Relaxed structures: P3121 GeO2(10-10) on Cmcm Ta3N5(001)

2 cells of GeO2(10-10) on 3 of Ta3N5(001), with [1-213] along [310]; the film is strained by +3.9% and +2.8% in the plane and −2.0% along its normal. The learned potential PET-MAD placed the film on the substrate, for up to three pairs of terminations. DFT then relaxed up to 6 Å on each side of the interface, with the rest of the substrate held and the rest of the film rigid, and the same atoms of each slab alone.

The interface (30 Ge, 75 N, 60 O and 45 Ta atoms), relaxed in r2SCAN+rVV10:
210
Lattice="5.811 5.1202 0 -5.811 5.1202 0 0 0 60.48" pbc="T T F"
N -1.94 2.02 7.841
N 1.934 2.02 7.841
N -0.003 7.14 7.841
Ta -0.003 1.461 8.107
Ta -1.94 6.581 8.107
Ta 1.934 6.581 8.107
N -1.939 4.817 8.564
N 1.935 4.817 8.564
N -0.002 9.937 8.564
Ta -1.938 3.241 9.666
Ta 1.936 3.241 9.666
Ta -0.001 8.361 9.666
N -0.001 2.507 9.776
N -1.938 7.627 9.776
N 1.936 7.627 9.776
N -1.935 4.658 11.174
N 1.939 4.658 11.174
N 0.002 9.778 11.174
N -1.938 1.987 11.578
N 1.937 1.987 11.578
N -0.001 7.107 11.578
Ta 0.002 1.381 11.776
Ta -1.935 6.501 11.776
Ta 1.939 6.501 11.776
Ta -1.937 3.752 12.988
Ta 1.937 3.752 12.988
Ta 0 8.872 12.988
N 0 3.158 13.128
N -1.937 8.278 13.128
N 1.937 8.278 13.128
N 0 0.482 13.596
N -1.937 5.602 13.596
N 1.937 5.602 13.596
Ta 0 2.016 14.94
N -1.937 2.694 14.94
N 1.937 2.694 14.94
Ta -1.937 7.136 14.94
Ta 1.937 7.136 14.94
N 0 7.814 14.94
N 0 0.482 16.283
N -1.937 5.602 16.283
N 1.937 5.602 16.283
N 0 3.158 16.751
N -1.937 8.278 16.751
N 1.937 8.278 16.751
Ta -1.937 3.752 16.891
Ta 1.937 3.752 16.891
Ta 0 8.872 16.891
Ta 0 1.369 18.124
Ta -1.937 6.489 18.124
Ta 1.937 6.489 18.124
N -1.937 1.963 18.264
N 1.937 1.963 18.264
N 0 7.083 18.264
N -1.937 4.639 18.732
N 1.937 4.639 18.732
N 0 9.759 18.732
N 0 2.426 20.076
Ta -1.937 3.104 20.076
Ta 1.937 3.104 20.076
N -1.937 7.547 20.076
N 1.937 7.547 20.076
Ta 0 8.224 20.076
N -1.937 4.639 21.419
N 1.937 4.639 21.419
N 0 9.759 21.419
N -1.937 1.963 21.887
N 1.937 1.963 21.887
N 0 7.083 21.887
Ta 0 1.369 22.027
Ta -1.937 6.489 22.027
Ta 1.937 6.489 22.027
Ta -1.937 3.752 23.26
Ta 1.937 3.752 23.26
Ta 0 8.872 23.26
N 0 3.158 23.4
N -1.937 8.278 23.4
N 1.937 8.278 23.4
N 0 0.482 23.868
N -1.937 5.602 23.868
N 1.937 5.602 23.868
Ta 0 2.016 25.212
N -1.937 2.694 25.212
N 1.937 2.694 25.212
Ta -1.937 7.136 25.212
Ta 1.937 7.136 25.212
N 0 7.814 25.212
N 0 0.482 26.556
N -1.937 5.602 26.556
N 1.937 5.602 26.556
N 0 3.158 27.023
N -1.937 8.278 27.023
N 1.937 8.278 27.023
Ta -1.937 3.752 27.163
Ta 1.937 3.752 27.163
Ta 0 8.872 27.163
Ta 0.001 1.456 28.314
N -1.951 1.95 28.368
N 1.945 1.965 28.443
Ta -1.971 6.521 28.374
Ta 1.959 6.465 28.399
N 0.01 7.16 28.473
N 1.915 4.622 29.047
N -1.964 4.666 29.067
N 0.016 9.925 29.334
N -0.013 2.479 30.154
N -1.978 7.604 30.249
N 1.997 7.432 30.293
Ta -1.922 3.056 30.353
Ta 1.905 3.045 30.483
Ta 0.017 7.893 30.459
Ta -0.008 0.596 31.193
N 3.9 6.133 31.338
N -0.008 6.286 31.478
N -3.969 6.43 31.494
Ta -2.012 5.964 31.719
N -1.944 4.091 31.922
Ta 2.055 6.192 31.985
N 0.429 9.053 32.062
N 1.729 4.189 32.163
O -2.072 6.783 33.414
O -0.175 0.788 33.534
O 2.789 6.94 33.61
Ge 0.912 4.084 33.816
Ge 0.638 9.418 33.823
O 0.492 5.808 33.998
Ge -1.415 1.79 34.324
O -0.534 3.297 34.456
O -3.607 4.501 34.611
Ge -0.838 6.77 34.635
O -0.292 8.405 34.911
O 2.228 3.935 34.98
O 4.026 6.165 35.868
O -1.669 6.184 36.048
Ge 2.637 5.117 36.202
Ge -3.134 5.207 36.158
O -4.605 6.076 36.551
O 1.2 6.058 36.576
O -2.626 4.071 37.405
O 3.152 4.1 37.517
O 0.088 3.215 37.83
O 0.102 8.339 37.855
Ge 0.662 1.586 38.09
Ge 0.66 6.707 38.106
Ge -1.227 4.152 38.504
Ge 4.584 4.152 38.504
O -0.66 0.663 38.778
O -0.66 5.783 38.778
O -3.685 6.639 39.055
O 2.126 6.639 39.055
O -1.786 3.543 40.045
O -1.786 8.663 40.045
Ge 2.626 2.54 40.381
Ge 2.626 7.66 40.381
O 1.185 3.48 40.734
O 1.185 8.6 40.734
O -2.65 6.612 41.669
O 3.161 6.612 41.669
O 0.091 0.658 42.003
O 0.091 5.779 42.003
Ge 0.663 4.146 42.267
Ge 0.663 9.267 42.267
Ge -1.227 1.592 42.687
Ge -1.227 6.712 42.687
O -0.66 3.223 42.961
O -0.66 8.343 42.961
O -3.685 4.079 43.238
O 2.126 4.079 43.238
O -1.786 6.103 44.228
O 4.025 6.103 44.228
Ge -3.185 5.1 44.564
Ge 2.626 5.1 44.564
O -4.626 6.04 44.917
O 1.185 6.04 44.917
O -2.65 4.052 45.852
O 3.161 4.052 45.852
O 0.091 3.218 46.186
O 0.091 8.339 46.186
Ge 0.663 1.586 46.451
Ge 0.663 6.706 46.451
Ge -1.227 4.152 46.87
Ge 4.584 4.152 46.87
O -0.66 0.663 47.144
O -0.66 5.783 47.144
O -3.685 6.639 47.422
O 2.126 6.639 47.422
O -1.774 3.508 48.399
O -1.774 8.628 48.399
Ge 2.574 2.612 48.715
Ge 2.574 7.732 48.715
O 1.174 3.667 48.905
O 1.174 8.787 48.905
O -2.865 6.888 50.178
O 2.946 6.888 50.178
O 0.012 0.819 50.253
O 0.012 5.939 50.253
Ge 0.708 4.345 50.436
Ge 0.708 9.465 50.436
O -0.514 3.434 51.282
O -0.514 8.554 51.282
O -3.627 4.484 51.406
O 2.184 4.484 51.406
Ge -0.283 1.768 51.716
Ge -3.191 6.153 51.728
Ge 2.619 6.153 51.728
Ge -0.283 6.888 51.716
O 1.241 1.688 52.61
O -1.685 6.324 52.6
O 4.126 6.324 52.6
O 1.241 6.809 52.61

The strained slab of P3121 GeO2(10-10) alone (30 Ge and 60 O atoms), relaxed in r2SCAN+rVV10:
90
Lattice="5.811 5.1202 0 -5.811 5.1202 0 0 0 33.6" pbc="T T F"
O -2.153 2.809 6.941
O -2.154 7.927 6.942
O 0.338 1.37 7.98
O 0.339 6.49 7.98
Ge -1.212 2.202 8.112
Ge -1.211 7.321 8.113
O -3.676 4.356 8.797
O 2.135 4.357 8.796
Ge -5.151 5.227 9.126
Ge 0.66 5.228 9.126
O -0.736 4.05 9.166
O -0.736 9.171 9.165
O -1.824 6.519 9.642
O 3.987 6.519 9.64
Ge -2.295 4.836 9.748
Ge 3.516 4.837 9.748
O -4.696 5.955 10.651
O 1.116 5.955 10.651
O -2.506 4.184 11.359
O 3.305 4.184 11.359
O 0.115 3.197 11.95
O 0.115 8.317 11.95
Ge 0.643 1.548 12.158
Ge 0.643 6.668 12.158
Ge -1.242 4.122 12.562
Ge 4.569 4.122 12.562
O -0.675 0.633 12.835
O -0.675 5.753 12.835
O -3.7 6.609 13.113
O 2.111 6.609 13.113
O -1.801 3.513 14.103
O -1.801 8.633 14.103
Ge 2.611 2.51 14.439
Ge 2.611 7.63 14.439
O 1.17 3.45 14.792
O 1.17 8.57 14.792
O -2.665 6.582 15.727
O 3.146 6.582 15.727
O 0.076 0.628 16.061
O 0.076 5.749 16.061
Ge 0.648 4.116 16.325
Ge 0.648 9.236 16.325
Ge -1.242 1.562 16.745
Ge -1.242 6.682 16.745
O -0.675 3.193 17.019
O -0.675 8.313 17.019
O -3.7 4.049 17.296
O 2.111 4.049 17.296
O -1.801 6.073 18.286
O 4.01 6.073 18.286
Ge -3.2 5.07 18.622
Ge 2.611 5.07 18.622
O -4.641 6.01 18.975
O 1.17 6.01 18.975
O -2.665 4.022 19.91
O 3.146 4.022 19.91
O 0.076 3.188 20.244
O 0.076 8.309 20.244
Ge 0.648 1.556 20.508
Ge 0.648 6.676 20.508
Ge -1.242 4.122 20.928
Ge 4.569 4.122 20.928
O -0.675 0.633 21.202
O -0.675 5.753 21.202
O -3.7 6.609 21.48
O 2.111 6.609 21.48
O -1.789 3.478 22.456
O -1.789 8.598 22.456
Ge 2.559 2.582 22.773
Ge 2.559 7.702 22.773
O 1.159 3.637 22.963
O 1.159 8.757 22.963
O -2.88 6.858 24.236
O 2.931 6.858 24.236
O -0.002 0.789 24.31
O -0.002 5.909 24.31
Ge 0.693 4.315 24.494
Ge 0.693 9.435 24.494
O -0.529 3.404 25.34
O -0.529 8.524 25.34
O -3.642 4.454 25.464
O 2.17 4.454 25.464
Ge -0.298 1.738 25.773
Ge -3.206 6.123 25.786
Ge 2.605 6.123 25.786
Ge -0.298 6.858 25.773
O 1.226 1.658 26.667
O -1.7 6.294 26.658
O 4.111 6.295 26.658
O 1.226 6.779 26.667

The interface (30 Ge, 75 N, 60 O and 45 Ta atoms), relaxed in r2SCAN+rVV10:
210
Lattice="5.811 5.1202 0 -5.811 5.1202 0 0 0 60.48" pbc="T T F"
N -1.94 2.02 7.379
N 1.934 2.02 7.379
N -0.003 7.14 7.379
Ta -0.003 1.461 7.644
Ta -1.94 6.581 7.644
Ta 1.934 6.581 7.644
N -1.939 4.817 8.101
N 1.935 4.817 8.101
N -0.002 9.937 8.101
Ta -1.938 3.241 9.204
Ta 1.936 3.241 9.204
Ta -0.001 8.361 9.204
N -0.001 2.507 9.314
N -1.938 7.627 9.314
N 1.936 7.627 9.314
N -1.935 4.658 10.712
N 1.939 4.658 10.712
N 0.002 9.778 10.712
N -1.938 1.987 11.116
N 1.937 1.987 11.116
N -0.001 7.107 11.116
Ta 0.002 1.381 11.313
Ta -1.935 6.501 11.313
Ta 1.939 6.501 11.313
Ta -1.937 3.752 12.526
Ta 1.937 3.752 12.526
Ta 0 8.872 12.526
N 0 3.158 12.666
N -1.937 8.278 12.666
N 1.937 8.278 12.666
N 0 0.482 13.133
N -1.937 5.602 13.133
N 1.937 5.602 13.133
Ta 0 2.016 14.477
N -1.937 2.694 14.477
N 1.937 2.694 14.477
Ta -1.937 7.136 14.477
Ta 1.937 7.136 14.477
N 0 7.814 14.477
N 0 0.482 15.821
N -1.937 5.602 15.821
N 1.937 5.602 15.821
N 0 3.158 16.289
N -1.937 8.278 16.289
N 1.937 8.278 16.289
Ta -1.937 3.752 16.429
Ta 1.937 3.752 16.429
Ta 0 8.872 16.429
Ta 0 1.369 17.662
Ta -1.937 6.489 17.662
Ta 1.937 6.489 17.662
N -1.937 1.963 17.802
N 1.937 1.963 17.802
N 0 7.083 17.802
N -1.937 4.639 18.269
N 1.937 4.639 18.269
N 0 9.759 18.269
N 0 2.426 19.613
Ta -1.937 3.104 19.613
Ta 1.937 3.104 19.613
N -1.937 7.547 19.613
N 1.937 7.547 19.613
Ta 0 8.224 19.613
N -1.937 4.639 20.957
N 1.937 4.639 20.957
N 0 9.759 20.957
N -1.937 1.963 21.425
N 1.937 1.963 21.425
N 0 7.083 21.425
Ta 0 1.369 21.565
Ta -1.937 6.489 21.565
Ta 1.937 6.489 21.565
Ta -1.937 3.752 22.798
Ta 1.937 3.752 22.798
Ta 0 8.872 22.798
N 0 3.158 22.938
N -1.937 8.278 22.938
N 1.937 8.278 22.938
N 0 0.482 23.405
N -1.937 5.602 23.405
N 1.937 5.602 23.405
Ta 0 2.016 24.749
N -1.937 2.694 24.749
N 1.937 2.694 24.749
Ta -1.937 7.136 24.749
Ta 1.937 7.136 24.749
N 0 7.814 24.749
N 0 0.482 26.093
N -1.937 5.602 26.093
N 1.937 5.602 26.093
N 0 3.158 26.561
N -1.937 8.278 26.561
N 1.937 8.278 26.561
Ta -1.937 3.752 26.701
Ta 1.937 3.752 26.701
Ta 0 8.872 26.701
Ta 0.012 1.362 27.922
Ta -1.905 6.522 27.908
Ta 1.894 6.494 27.919
N -1.934 1.966 28.041
N -0.002 7.07 27.997
N 1.943 1.987 28.065
N 0.017 9.755 28.529
N -1.931 4.679 28.587
N 1.883 4.661 28.607
N 0.003 2.416 29.849
Ta -1.935 3.1 29.826
N -1.922 7.541 29.835
N 1.931 7.583 29.814
Ta 1.952 3.066 29.919
Ta -0.005 8.315 30.014
N 0.045 6.595 31.271
N -1.969 1.773 31.405
N -3.881 6.773 31.42
N -0.069 9.596 31.397
N -1.99 4.358 31.512
N 2.345 4.431 31.482
Ta -1.907 6.303 31.508
Ta 1.94 6.338 31.48
Ta 0.027 1.241 31.603
Ge -1.928 3.161 32.916
Ge 3.089 3.756 33.041
O -1.804 7.37 33.065
O -0.439 2.228 33.253
O 2.135 7.42 33.26
O 1.668 3.393 33.937
O 4.025 4.939 33.956
O -1.946 4.291 34.304
O 0.535 5.625 34.639
O -4.9 5.636 34.709
Ge 1.304 7.158 34.874
Ge 1.279 2.189 35.107
Ge 5.281 4.751 35.171
O 0.038 8.235 35.346
Ge -0.615 4.525 35.415
O 2.685 7.241 35.931
O 0.004 2.99 35.998
O -3.01 7.259 35.976
O 4.625 5.23 36.719
O -1.178 5.216 36.906
Ge 3.259 6.208 37.225
Ge -2.568 6.196 37.264
O -4.003 5.248 37.607
O 1.851 5.231 37.603
O -2.002 2.108 38.538
O -2.002 7.228 38.538
O 0.739 2.941 38.871
O 0.739 8.062 38.871
Ge -4.5 4.574 39.136
Ge 1.311 4.574 39.136
Ge -0.579 2.008 39.556
Ge -0.579 7.128 39.556
O -0.011 0.377 39.83
O -0.011 5.497 39.83
O -3.037 4.641 40.107
O 2.774 4.641 40.107
O -1.137 2.617 41.097
O -1.137 7.737 41.097
Ge -2.537 3.62 41.433
Ge 3.275 3.62 41.433
O 1.834 2.68 41.786
O 1.834 7.8 41.786
O -2.002 4.668 42.721
O 3.809 4.668 42.721
O -5.072 5.501 43.055
O 0.739 5.501 43.055
Ge 1.311 2.014 43.319
Ge 1.311 7.134 43.319
Ge -0.579 4.568 43.739
Ge -0.579 9.688 43.739
O -0.011 2.937 44.013
O -0.011 8.057 44.013
O -3.037 7.201 44.29
O 2.774 7.201 44.29
O -1.137 5.177 45.28
O 4.674 5.177 45.28
Ge -2.537 6.18 45.616
Ge 3.275 6.18 45.616
O -3.977 5.24 45.969
O 1.834 5.24 45.969
O -2.002 2.108 46.904
O -2.002 7.228 46.904
O 0.739 2.941 47.238
O 0.739 8.062 47.238
Ge -4.5 4.574 47.503
Ge 1.311 4.574 47.503
Ge -0.582 2.025 47.903
Ge -0.582 7.145 47.903
O -0.018 0.389 48.154
O -0.018 5.51 48.154
O -3.226 4.524 48.712
O 2.585 4.524 48.712
O -1.085 2.772 49.403
O -1.085 7.892 49.403
O 1.851 2.119 50.332
Ge -3.412 3.773 50.277
Ge 2.399 3.773 50.277
O 1.851 7.239 50.332
Ge -0.594 3.402 50.958
O -4.999 4.572 50.951
O 0.812 4.572 50.951
Ge -0.594 8.522 50.958
O -2.086 4.248 51.311
O 3.725 4.248 51.311
Ge 1.29 1.277 51.863
Ge 1.29 6.397 51.863
O -0.275 2.079 52.033
O -0.275 7.199 52.033
O -3.489 6.013 53.056
O 2.322 6.013 53.056

The strained slab of P3121 GeO2(10-10) alone (30 Ge and 60 O atoms), relaxed in r2SCAN+rVV10:
90
Lattice="5.811 5.1202 0 -5.811 5.1202 0 0 0 33.6" pbc="T T F"
O -1.13 1.857 6.977
O 1.789 2.336 6.982
O -1.13 6.978 6.977
O 1.789 7.457 6.982
Ge 0.391 1.771 7.874
Ge -2.513 2.511 7.85
Ge 0.392 6.891 7.874
Ge -2.513 7.631 7.85
O -2.08 4.179 8.185
O 3.731 4.179 8.185
O -5.194 5.225 8.308
O 0.618 5.225 8.308
Ge -0.604 4.313 9.154
Ge -0.604 9.433 9.154
O 0.093 2.717 9.342
O 0.093 7.838 9.341
O -2.851 6.889 9.394
O 2.96 6.889 9.393
O -1.07 4.992 10.684
O 4.74 4.992 10.684
Ge -2.458 6.065 10.863
Ge 3.352 6.065 10.863
O -3.937 5.197 11.191
O 1.874 5.197 11.191
O -1.972 2.067 12.116
O -1.972 7.187 12.116
O 0.769 2.9 12.45
O 0.769 8.021 12.45
Ge -4.47 4.533 12.714
Ge 1.341 4.533 12.714
Ge -0.549 1.967 13.134
Ge -0.549 7.087 13.134
O 0.018 0.336 13.408
O 0.018 5.456 13.408
O -3.007 4.599 13.685
O 2.804 4.599 13.685
O -1.108 2.576 14.675
O -1.108 7.696 14.675
Ge -2.507 3.579 15.011
Ge 3.304 3.579 15.011
O 1.863 2.639 15.364
O 1.863 7.759 15.364
O -1.972 4.627 16.299
O 3.839 4.627 16.299
O -5.042 5.46 16.633
O 0.769 5.46 16.633
Ge 1.341 1.972 16.898
Ge 1.341 7.093 16.898
Ge -0.549 4.527 17.317
Ge -0.549 9.647 17.317
O 0.018 2.896 17.591
O 0.018 8.016 17.591
O -3.007 7.16 17.869
O 2.804 7.16 17.869
O -1.108 5.136 18.858
O 4.703 5.136 18.858
Ge -2.507 6.139 19.195
Ge 3.304 6.139 19.195
O -3.948 5.199 19.547
O 1.863 5.199 19.547
O -1.972 2.067 20.483
O -1.972 7.187 20.483
O 0.769 2.9 20.816
O 0.769 8.021 20.816
Ge -4.47 4.533 21.081
Ge 1.341 4.533 21.081
Ge -0.552 1.984 21.481
Ge -0.552 7.104 21.481
O 0.012 0.348 21.733
O 0.012 5.469 21.733
O -3.197 4.483 22.291
O 2.614 4.484 22.291
O -1.056 2.731 22.981
O -1.056 7.851 22.981
O 1.881 2.078 23.91
Ge -3.382 3.732 23.855
Ge 2.429 3.732 23.855
O 1.881 7.198 23.91
Ge -0.564 3.361 24.536
O -4.969 4.531 24.53
O 0.842 4.531 24.53
Ge -0.564 8.481 24.536
O -2.057 4.207 24.889
O 3.754 4.207 24.889
Ge 1.32 1.236 25.442
Ge 1.32 6.356 25.442
O -0.246 2.038 25.611
O -0.246 7.158 25.611
O -3.459 5.972 26.634
O 2.352 5.972 26.634
